Relaxed surfaces of Hf5In5Ru8 (Cmmm)

Miller indices refer to the conventional cell with roughly a = 29.5 Å, b = 4.6 Å, c = 4.6 Å. A slab's termination, or an adsorbate's site, needn't be the most stable one. Unless it was free, the lattice is the bulk crystal's, which may come from another functional.

A (100) slab with CO added as an adsorbate (CHf10In10ORu16), relaxed in r2SCAN with the first 20 atoms held:
38
Lattice="4.5942 4.5931 0 -4.5942 4.5931 0 0 0 27.6775" pbc="T T F"
In 0 0 6.233
In 0 4.593 6.233
In -2.297 2.297 6.265
In 2.297 2.297 6.265
Ru 0 2.297 7.802
Ru -2.297 4.593 7.802
Ru 2.297 4.593 7.802
Ru 0 6.89 7.802
Hf 0 0 9.369
Hf -2.297 2.297 9.43
Hf 2.297 2.297 9.43
Hf 0 4.593 9.369
Ru 0 2.297 10.951
Ru -2.297 4.593 10.951
Ru 2.297 4.593 10.951
Ru 0 6.89 10.951
Hf 0 0 12.589
In -2.297 2.297 12.589
In 2.297 2.297 12.589
Hf 0 4.593 12.589
Ru 0 2.296 14.224
Ru -2.297 4.593 14.224
Ru 2.297 4.593 14.224
Ru 0 6.889 14.224
Hf 2.297 2.296 15.75
Hf 0 0 15.813
Hf -2.297 2.296 15.753
Hf 0 4.593 15.813
Ru 0.014 2.296 17.375
Ru -2.297 4.606 17.375
Ru 2.297 4.578 17.374
Ru -0.014 6.889 17.375
In 0.001 4.592 18.94
In 4.593 4.592 18.94
In -2.297 6.888 18.941
In 2.297 6.888 18.895
C -2.297 6.882 21.33
O -2.297 6.864 22.465
